Relaxed structures from a DFT study of NiCp2 adsorbed on Ir(111), with a quarter layer of O in fcc hollows (2×2)

They can include metastable forms and reference structures, such as a clean host or a free molecule. Learned potentials proposed many of the starting structures, and made any amorphous part.

A slab (C10H10Ir64NiO4, net moment 1.1 μB), relaxed in r2SCAN+rVV10 with the first 32 atoms held:
89
Lattice="10.8437 0 0 -5.4218 9.3909 0 0 0 29" pbc="T T F"
Ir 0 1.565 5
Ir 2.711 1.565 5
Ir 5.422 1.565 5
Ir 8.133 1.565 5
Ir -1.355 3.913 5
Ir 1.355 3.913 5
Ir 4.066 3.913 5
Ir 6.777 3.913 5
Ir -2.711 6.261 5
Ir 0 6.261 5
Ir 2.711 6.261 5
Ir 5.422 6.261 5
Ir -4.066 8.608 5
Ir -1.355 8.608 5
Ir 1.355 8.608 5
Ir 4.066 8.608 5
Ir 1.355 0.783 7.213
Ir 4.066 0.783 7.213
Ir 6.777 0.783 7.213
Ir 9.488 0.783 7.213
Ir 0 3.13 7.213
Ir 2.711 3.13 7.213
Ir 5.422 3.13 7.213
Ir 8.133 3.13 7.213
Ir -1.355 5.478 7.213
Ir 1.355 5.478 7.213
Ir 4.066 5.478 7.213
Ir 6.777 5.478 7.213
Ir -2.711 7.826 7.213
Ir 0 7.826 7.213
Ir 2.711 7.826 7.213
Ir 5.422 7.826 7.213
Ir 0.007 0.001 9.375
Ir 2.711 0.002 9.38
Ir 5.429 -0.001 9.373
Ir 6.781 2.349 9.398
Ir -1.351 2.36 9.4
Ir 1.359 2.356 9.411
Ir 4.07 2.36 9.403
Ir -2.698 4.683 9.389
Ir -0.001 4.686 9.409
Ir 2.718 4.687 9.407
Ir 5.414 4.684 9.401
Ir -4.061 7.042 9.376
Ir -1.346 7.032 9.395
Ir 1.36 7.041 9.383
Ir 4.067 7.034 9.401
Ir 2.712 9.39 9.378
Ir 0.042 1.564 11.615
Ir 2.663 1.571 11.623
Ir 5.483 1.583 11.617
Ir 8.089 1.583 11.62
Ir 1.364 3.829 11.635
Ir 6.792 3.847 11.601
Ir -2.677 6.298 11.598
Ir -0.07 6.311 11.608
Ir 2.776 6.315 11.604
Ir 5.377 6.301 11.605
Ir -1.353 8.538 11.617
Ir -4.063 8.603 11.556
Ir 1.36 8.604 11.555
Ir 4.073 8.564 11.631
Ir -1.33 3.917 11.691
Ir 4.075 3.916 11.73
O 4.084 0.737 12.835
O 6.761 5.481 12.838
O 9.483 0.778 12.873
O 1.34 5.525 12.88
C -1.325 3.938 13.84
H 5.412 3.727 13.875
C 4.33 3.921 13.908
H 8.651 3.277 13.986
Ni 1.786 4.215 14.237
H -2.322 5.949 14.186
H 4.342 6.155 14.295
H 3.642 1.839 14.493
C -1.535 5.266 14.463
H 0.033 2.305 14.618
C -0.168 3.369 14.601
C 3.994 5.179 14.605
C 3.598 2.897 14.689
C -0.648 5.465 15.468
C 0.164 4.279 15.615
C 3.217 4.923 15.713
C 2.996 3.485 15.784
H -0.572 6.347 16.09
H 2.867 5.653 16.429
H 0.68 4.038 16.532
H 2.499 2.956 16.583

A slab (C10H10Ir64NiO4), relaxed in r2SCAN+rVV10 with the first 32 atoms held:
89
Lattice="10.8437 0 0 -5.4218 9.3909 0 0 0 29" pbc="T T F"
Ir 0 1.565 5
Ir 2.711 1.565 5
Ir 5.422 1.565 5
Ir 8.133 1.565 5
Ir -1.355 3.913 5
Ir 1.355 3.913 5
Ir 4.066 3.913 5
Ir 6.777 3.913 5
Ir -2.711 6.261 5
Ir 0 6.261 5
Ir 2.711 6.261 5
Ir 5.422 6.261 5
Ir -4.066 8.608 5
Ir -1.355 8.608 5
Ir 1.355 8.608 5
Ir 4.066 8.608 5
Ir 1.355 0.783 7.213
Ir 4.066 0.783 7.213
Ir 6.777 0.783 7.213
Ir 9.488 0.783 7.213
Ir 0 3.13 7.213
Ir 2.711 3.13 7.213
Ir 5.422 3.13 7.213
Ir 8.133 3.13 7.213
Ir -1.355 5.478 7.213
Ir 1.355 5.478 7.213
Ir 4.066 5.478 7.213
Ir 6.777 5.478 7.213
Ir -2.711 7.826 7.213
Ir 0 7.826 7.213
Ir 2.711 7.826 7.213
Ir 5.422 7.826 7.213
Ir 1.36 2.344 9.399
Ir 4.072 2.349 9.381
Ir 6.781 2.342 9.4
Ir -1.352 2.35 9.38
Ir -2.703 4.692 9.379
Ir 0.001 4.695 9.384
Ir 2.716 4.697 9.381
Ir 5.421 4.693 9.383
Ir -4.064 7.045 9.382
Ir -1.348 7.044 9.402
Ir 4.065 7.045 9.403
Ir 1.359 7.052 9.404
Ir -5.419 9.386 9.38
Ir -2.707 9.385 9.384
Ir 0.014 9.384 9.395
Ir 2.702 9.384 9.401
Ir 0.055 1.594 11.631
Ir 2.657 1.595 11.632
Ir 5.47 1.615 11.616
Ir 8.084 1.611 11.615
Ir 1.357 3.832 11.626
Ir -1.352 3.913 11.561
Ir 4.066 3.914 11.559
Ir 6.778 3.862 11.631
Ir -2.667 6.287 11.631
Ir -0.067 6.289 11.627
Ir 2.774 6.286 11.626
Ir 5.376 6.289 11.634
Ir -1.371 8.548 11.62
Ir -4.066 8.609 11.559
Ir 4.08 8.553 11.62
Ir 1.356 8.612 11.689
O 1.354 5.447 12.825
O 4.067 0.792 12.855
O 9.49 0.798 12.855
O 6.778 5.478 12.865
C 1.334 8.784 13.85
H 6.715 0.476 13.966
H -0.813 8.349 14.443
C 0.224 8.05 14.496
C 2.492 8.133 14.502
H 3.505 8.506 14.452
C 0.688 6.835 15.059
C 2.115 6.885 15.06
H 0.077 6.016 15.406
H 2.782 6.111 15.407
Ni 1.352 8.295 16.252
H 7.346 1.646 16.53
H 4.828 0.805 16.968
C 7.05 0.78 17.101
C 5.73 0.333 17.328
C 2.509 9.21 17.695
H 3.587 9.242 17.658
C 0.37 8.515 18.112
H -0.481 7.934 18.433
C 1.724 8.222 18.367
H 2.105 7.37 18.906

A slab (C10H10Ir64NiO4), relaxed in r2SCAN+rVV10 with the first 32 atoms held:
89
Lattice="10.8437 0 0 -5.4218 9.3909 0 0 0 29" pbc="T T F"
Ir 0 1.565 5
Ir 2.711 1.565 5
Ir 5.422 1.565 5
Ir 8.133 1.565 5
Ir -1.355 3.913 5
Ir 1.355 3.913 5
Ir 4.066 3.913 5
Ir 6.777 3.913 5
Ir -2.711 6.261 5
Ir 0 6.261 5
Ir 2.711 6.261 5
Ir 5.422 6.261 5
Ir -4.066 8.608 5
Ir -1.355 8.608 5
Ir 1.355 8.608 5
Ir 4.066 8.608 5
Ir 1.355 0.783 7.213
Ir 4.066 0.783 7.213
Ir 6.777 0.783 7.213
Ir 9.488 0.783 7.213
Ir 0 3.13 7.213
Ir 2.711 3.13 7.213
Ir 5.422 3.13 7.213
Ir 8.133 3.13 7.213
Ir -1.355 5.478 7.213
Ir 1.355 5.478 7.213
Ir 4.066 5.478 7.213
Ir 6.777 5.478 7.213
Ir -2.711 7.826 7.213
Ir 0 7.826 7.213
Ir 2.711 7.826 7.213
Ir 5.422 7.826 7.213
Ir 1.36 2.344 9.399
Ir 4.072 2.349 9.381
Ir 6.781 2.342 9.4
Ir -1.352 2.35 9.38
Ir -2.703 4.692 9.379
Ir 0.001 4.695 9.384
Ir 2.716 4.697 9.381
Ir 5.421 4.693 9.383
Ir -4.064 7.045 9.382
Ir -1.348 7.044 9.402
Ir 4.065 7.045 9.403
Ir 1.359 7.052 9.404
Ir -5.419 9.386 9.38
Ir -2.707 9.384 9.384
Ir 0.014 9.384 9.395
Ir 2.702 9.384 9.401
Ir 0.055 1.594 11.631
Ir 2.657 1.595 11.632
Ir 5.47 1.614 11.616
Ir 8.083 1.611 11.616
Ir 1.357 3.831 11.625
Ir -1.352 3.913 11.561
Ir 4.066 3.914 11.559
Ir 6.778 3.862 11.631
Ir -2.667 6.287 11.631
Ir -0.067 6.289 11.627
Ir 2.774 6.286 11.626
Ir 5.376 6.288 11.634
Ir -1.371 8.548 11.62
Ir -4.066 8.608 11.559
Ir 4.08 8.553 11.62
Ir 1.357 8.612 11.689
O 1.354 5.447 12.825
O 4.067 0.791 12.855
O 9.49 0.799 12.855
O 6.778 5.478 12.865
C 1.331 8.784 13.85
H 6.705 0.475 13.967
H -0.815 8.334 14.442
C 0.225 8.042 14.496
C 2.492 8.139 14.503
H 3.503 8.519 14.456
C 0.696 6.828 15.055
C 2.122 6.89 15.06
H 0.091 6.002 15.397
H 2.796 6.122 15.409
Ni 1.337 8.291 16.252
H 5.862 1.552 16.542
H 8.469 1.024 16.951
C 6.268 0.728 17.108
C 7.635 0.447 17.32
H -0.98 8.96 17.688
C 0.095 9.058 17.712
C 2.307 8.627 18.099
C 1.001 8.173 18.372
H 3.225 8.154 18.409
H 0.733 7.28 18.913

A slab (C10H10Ir64NiO4), relaxed in r2SCAN+rVV10 with the first 32 atoms held:
89
Lattice="10.8437 0 0 -5.4218 9.3909 0 0 0 29" pbc="T T F"
Ir 0 1.565 5
Ir 2.711 1.565 5
Ir 5.422 1.565 5
Ir 8.133 1.565 5
Ir -1.355 3.913 5
Ir 1.355 3.913 5
Ir 4.066 3.913 5
Ir 6.777 3.913 5
Ir -2.711 6.261 5
Ir 0 6.261 5
Ir 2.711 6.261 5
Ir 5.422 6.261 5
Ir -4.066 8.608 5
Ir -1.355 8.608 5
Ir 1.355 8.608 5
Ir 4.066 8.608 5
Ir 1.355 0.783 7.213
Ir 4.066 0.783 7.213
Ir 6.777 0.783 7.213
Ir 9.488 0.783 7.213
Ir 0 3.13 7.213
Ir 2.711 3.13 7.213
Ir 5.422 3.13 7.213
Ir 8.133 3.13 7.213
Ir -1.355 5.478 7.213
Ir 1.355 5.478 7.213
Ir 4.066 5.478 7.213
Ir 6.777 5.478 7.213
Ir -2.711 7.826 7.213
Ir 0 7.826 7.213
Ir 2.711 7.826 7.213
Ir 5.422 7.826 7.213
Ir 0.005 0.001 9.381
Ir 8.134 0 9.384
Ir 1.354 2.349 9.404
Ir 4.069 2.349 9.382
Ir 6.785 2.349 9.402
Ir -1.352 2.357 9.404
Ir -2.697 4.689 9.395
Ir -0.009 4.689 9.4
Ir 2.714 4.69 9.38
Ir 5.426 4.689 9.385
Ir -4.061 7.045 9.381
Ir -1.351 7.038 9.4
Ir 1.359 7.046 9.379
Ir 4.071 7.039 9.399
Ir -2.711 9.389 9.383
Ir 0.008 9.388 9.379
Ir 0.064 1.591 11.627
Ir 2.666 1.593 11.634
Ir 5.466 1.591 11.632
Ir 8.066 1.593 11.627
Ir 1.37 3.858 11.619
Ir 4.067 3.913 11.56
Ir 6.763 3.852 11.621
Ir -2.661 6.31 11.616
Ir -0.048 6.306 11.614
Ir 2.765 6.289 11.631
Ir 5.367 6.291 11.631
Ir 4.067 8.527 11.626
Ir -4.067 8.609 11.559
Ir -1.354 8.558 11.631
Ir 1.359 8.608 11.561
Ir -1.353 3.917 11.689
O 9.486 0.752 12.826
O 4.067 0.782 12.865
O 1.355 5.491 12.857
O 6.777 5.49 12.853
C -1.357 4.089 13.849
H -1.342 5.172 13.966
H 0.8 3.703 14.444
C -0.23 3.38 14.497
C 8.344 3.411 14.502
H 7.323 3.761 14.453
C -0.667 2.155 15.06
C 8.75 2.173 15.061
H -0.037 1.351 15.408
H 8.1 1.384 15.408
Ni -1.363 3.602 16.251
H -2.218 6.268 16.549
H 0.397 5.716 16.852
C -1.797 5.446 17.107
C -0.427 5.152 17.263
H 7.232 4.317 17.781
C -2.535 4.4 17.756
C -0.316 3.944 18.043
H 0.61 3.459 18.314
C -1.615 3.512 18.384
H 8.975 2.627 18.945

A slab (C10H10Ir64NiO4, net moment 1.5 μB), relaxed in r2SCAN+rVV10 with the first 32 atoms held:
89
Lattice="10.8437 0 0 -5.4218 9.3909 0 0 0 29" pbc="T T F"
Ir 0 1.565 5
Ir 2.711 1.565 5
Ir 5.422 1.565 5
Ir 8.133 1.565 5
Ir -1.355 3.913 5
Ir 1.355 3.913 5
Ir 4.066 3.913 5
Ir 6.777 3.913 5
Ir -2.711 6.261 5
Ir 0 6.261 5
Ir 2.711 6.261 5
Ir 5.422 6.261 5
Ir -4.066 8.608 5
Ir -1.355 8.608 5
Ir 1.355 8.608 5
Ir 4.066 8.608 5
Ir 1.355 0.783 7.213
Ir 4.066 0.783 7.213
Ir 6.777 0.783 7.213
Ir 9.488 0.783 7.213
Ir 0 3.13 7.213
Ir 2.711 3.13 7.213
Ir 5.422 3.13 7.213
Ir 8.133 3.13 7.213
Ir -1.355 5.478 7.213
Ir 1.355 5.478 7.213
Ir 4.066 5.478 7.213
Ir 6.777 5.478 7.213
Ir -2.711 7.826 7.213
Ir 0 7.826 7.213
Ir 2.711 7.826 7.213
Ir 5.422 7.826 7.213
Ir -1.351 2.349 9.386
Ir 1.359 2.346 9.403
Ir 4.071 2.348 9.384
Ir 6.781 2.346 9.403
Ir -2.703 4.692 9.38
Ir 0 4.692 9.384
Ir 2.718 4.691 9.378
Ir 5.423 4.691 9.383
Ir -4.062 7.045 9.384
Ir -1.351 7.041 9.403
Ir 1.359 7.045 9.384
Ir 4.07 7.04 9.402
Ir -5.414 9.387 9.38
Ir -2.709 9.387 9.385
Ir 0.007 9.387 9.381
Ir 2.712 9.387 9.383
Ir 0.054 1.596 11.635
Ir 2.651 1.6 11.638
Ir 5.478 1.598 11.636
Ir 8.075 1.598 11.637
Ir 1.352 3.85 11.628
Ir 6.778 3.849 11.63
Ir -1.355 3.913 11.562
Ir 4.067 3.913 11.56
Ir -2.655 6.294 11.632
Ir -0.057 6.294 11.636
Ir 2.765 6.291 11.624
Ir 5.366 6.293 11.631
Ir -1.356 8.545 11.636
Ir 4.066 8.547 11.625
Ir -4.066 8.608 11.563
Ir 1.357 8.608 11.563
O 4.065 0.785 12.845
O 9.487 0.781 12.85
O 1.354 5.479 12.855
O 6.78 5.48 12.854
H 2.851 4.09 14.218
H 2.184 7.435 14.351
H 4.835 7.859 14.415
H 5.502 4.523 14.458
C 3.403 4.124 15.146
C 2.778 7.552 15.247
C 4.814 4.353 15.273
C 4.195 7.773 15.282
Ni 3.744 5.923 16.218
C 2.858 3.991 16.442
C 2.314 7.469 16.577
C 4.598 7.836 16.636
H 1.817 3.839 16.679
C 5.134 4.359 16.65
H 1.297 7.281 16.884
H 5.608 7.97 16.991
H 6.111 4.532 17.074
C 3.921 4.174 17.379
C 3.444 7.609 17.442
H 3.824 4.164 18.454
H 3.423 7.564 18.52

The free adsorbate (C10H10Ni, net moment 2 μB), relaxed in r2SCAN+rVV10:
21
C10H10Ni
Ni 0 0.001 -0.001
C -1.784 0.984 0.742
C -1.791 1.023 -0.677
C -1.809 -0.315 -1.154
C -1.813 -1.182 -0.029
C -1.798 -0.379 1.144
H -1.756 1.838 1.401
H -1.768 1.913 -1.287
H -1.803 -0.62 -2.189
H -1.811 -2.26 -0.059
H -1.782 -0.741 2.16
C 1.782 -1.226 -0.146
C 1.795 -0.531 1.093
C 1.814 0.862 0.815
C 1.812 1.028 -0.597
C 1.792 -0.263 -1.19
H 1.751 -2.297 -0.272
H 1.776 -0.982 2.073
H 1.812 1.655 1.546
H 1.809 1.969 -1.124
H 1.771 -0.474 -2.248

A slab (C10H10Ir64NiO4), relaxed in rev-vdW-DF2 with the first 32 atoms held:
89
Lattice="10.9141 0 0 -5.4571 9.4519 0 0 0 29.1885" pbc="T T F"
Ir 0 1.575 5.033
Ir 2.729 1.575 5.033
Ir 5.457 1.575 5.033
Ir 8.186 1.575 5.033
Ir -1.364 3.938 5.033
Ir 1.364 3.938 5.033
Ir 4.092 3.938 5.033
Ir 6.821 3.938 5.033
Ir -2.729 6.302 5.033
Ir 0 6.302 5.033
Ir 2.729 6.302 5.033
Ir 5.457 6.302 5.033
Ir -4.092 8.664 5.033
Ir -1.364 8.664 5.033
Ir 1.364 8.664 5.033
Ir 4.092 8.664 5.033
Ir 1.364 0.788 7.26
Ir 4.092 0.788 7.26
Ir 6.821 0.788 7.26
Ir 9.55 0.788 7.26
Ir 0 3.15 7.26
Ir 2.729 3.15 7.26
Ir 5.457 3.15 7.26
Ir 8.186 3.15 7.26
Ir -1.364 5.514 7.26
Ir 1.364 5.514 7.26
Ir 4.092 5.514 7.26
Ir 6.821 5.514 7.26
Ir -2.729 7.877 7.26
Ir 0 7.877 7.26
Ir 2.729 7.877 7.26
Ir 5.457 7.877 7.26
Ir 0.004 0.003 9.435
Ir 2.729 0.002 9.441
Ir 5.462 -0.001 9.433
Ir 8.188 0.001 9.441
Ir -2.717 4.714 9.45
Ir -4.089 7.088 9.436
Ir 1.367 7.087 9.445
Ir -1.361 2.377 9.463
Ir 1.368 2.371 9.481
Ir 4.096 2.375 9.462
Ir 6.825 2.364 9.466
Ir -0.001 4.716 9.474
Ir 2.736 4.718 9.463
Ir 5.448 4.714 9.462
Ir -1.354 7.077 9.472
Ir 4.091 7.08 9.475
Ir -4.093 8.664 11.63
Ir 1.369 8.66 11.629
Ir 0.039 1.577 11.691
Ir 2.691 1.575 11.688
Ir 5.514 1.589 11.689
Ir 8.148 1.595 11.697
Ir 1.386 3.868 11.704
Ir 6.836 3.882 11.677
Ir -2.718 6.341 11.662
Ir 5.42 6.337 11.677
Ir -0.069 6.352 11.69
Ir 2.786 6.353 11.669
Ir -1.364 8.607 11.687
Ir 4.099 8.629 11.702
Ir -1.332 3.948 11.76
Ir 4.101 3.939 11.793
O 4.116 0.745 12.937
O 6.796 5.508 12.944
O 9.548 0.787 12.968
O 1.345 5.555 12.994
C -1.295 4.032 13.921
H 5.382 3.621 13.977
C 4.306 3.893 13.974
H 8.754 3.357 14.082
H -2.346 6.038 14.212
Ni 1.798 4.346 14.36
H 4.407 6.139 14.364
H 3.429 1.861 14.521
C -1.527 5.383 14.495
C 3.466 2.927 14.726
C -0.13 3.51 14.711
C 4.02 5.171 14.68
H 0.067 2.438 14.778
C -0.651 5.631 15.513
C 0.171 4.464 15.716
C 3.256 4.953 15.815
C 2.917 3.541 15.858
H -0.602 6.541 16.11
H 2.965 5.706 16.546
H 2.406 3.022 16.668
H 0.656 4.253 16.667

A slab (C10H10Ir64NiO4, net moment 1 μB), relaxed in vdW-DF2 with the first 32 atoms held:
89
Lattice="11.2731 0 0 -5.6365 9.7628 0 0 0 30.1484" pbc="T T F"
Ir 0 1.627 5.198
Ir 2.818 1.627 5.198
Ir 5.637 1.627 5.198
Ir 8.455 1.627 5.198
Ir -1.409 4.068 5.198
Ir 1.409 4.068 5.198
Ir 4.227 4.068 5.198
Ir 7.045 4.068 5.198
Ir -2.818 6.509 5.198
Ir 0 6.509 5.198
Ir 2.818 6.509 5.198
Ir 5.637 6.509 5.198
Ir -4.227 8.949 5.198
Ir -1.409 8.949 5.198
Ir 1.409 8.949 5.198
Ir 4.227 8.949 5.198
Ir 1.409 0.814 7.499
Ir 4.227 0.814 7.499
Ir 7.045 0.814 7.499
Ir 9.864 0.814 7.499
Ir 0 3.254 7.499
Ir 2.818 3.254 7.499
Ir 5.637 3.254 7.499
Ir 8.455 3.254 7.499
Ir -1.409 5.695 7.499
Ir 1.409 5.695 7.499
Ir 4.227 5.695 7.499
Ir 7.045 5.695 7.499
Ir -2.818 8.136 7.499
Ir 0 8.136 7.499
Ir 2.818 8.136 7.499
Ir 5.637 8.136 7.499
Ir 0.006 0.002 9.735
Ir 2.816 0.005 9.739
Ir 5.643 0 9.732
Ir 8.456 0 9.738
Ir 1.41 7.316 9.746
Ir 7.047 7.317 9.742
Ir 7.048 2.446 9.757
Ir -1.406 2.458 9.767
Ir 1.409 2.453 9.768
Ir 4.229 2.458 9.766
Ir -2.804 4.869 9.756
Ir -0.003 4.872 9.781
Ir 2.828 4.87 9.772
Ir 5.628 4.87 9.77
Ir -1.402 7.313 9.758
Ir 4.219 7.312 9.766
Ir -4.225 8.942 12.001
Ir 1.414 8.938 12.002
Ir 0.076 1.644 12.089
Ir 2.736 1.647 12.08
Ir 5.729 1.652 12.083
Ir 8.377 1.657 12.09
Ir 1.422 3.941 12.089
Ir 7.062 3.944 12.068
Ir -2.736 6.58 12.069
Ir -0.109 6.585 12.083
Ir 2.912 6.581 12.088
Ir 5.535 6.582 12.076
Ir -1.407 8.857 12.104
Ir 4.23 8.869 12.114
Ir -1.384 4.076 12.208
Ir 4.245 4.07 12.228
O 7.035 5.699 13.205
O 4.233 0.795 13.27
O 9.862 0.809 13.295
O 1.382 5.726 13.309
H 5.483 3.431 14.44
H 8.966 3.367 14.53
C 4.521 3.948 14.485
C -1.471 4.069 14.467
Ni 1.704 4.463 14.792
H -2.579 6.03 14.801
H 5.235 6.056 14.958
H 3.33 2.104 15.086
C -1.756 5.396 15.083
C 3.496 3.159 15.235
C 4.58 5.241 15.221
H -0.033 2.51 15.275
C -0.296 3.558 15.254
C -0.865 5.656 16.086
C 0.012 4.507 16.247
C 3.059 3.909 16.333
C 3.716 5.22 16.286
H -0.828 6.548 16.694
H 3.553 6.019 16.994
H 0.574 4.32 17.148
H 2.523 3.514 17.183
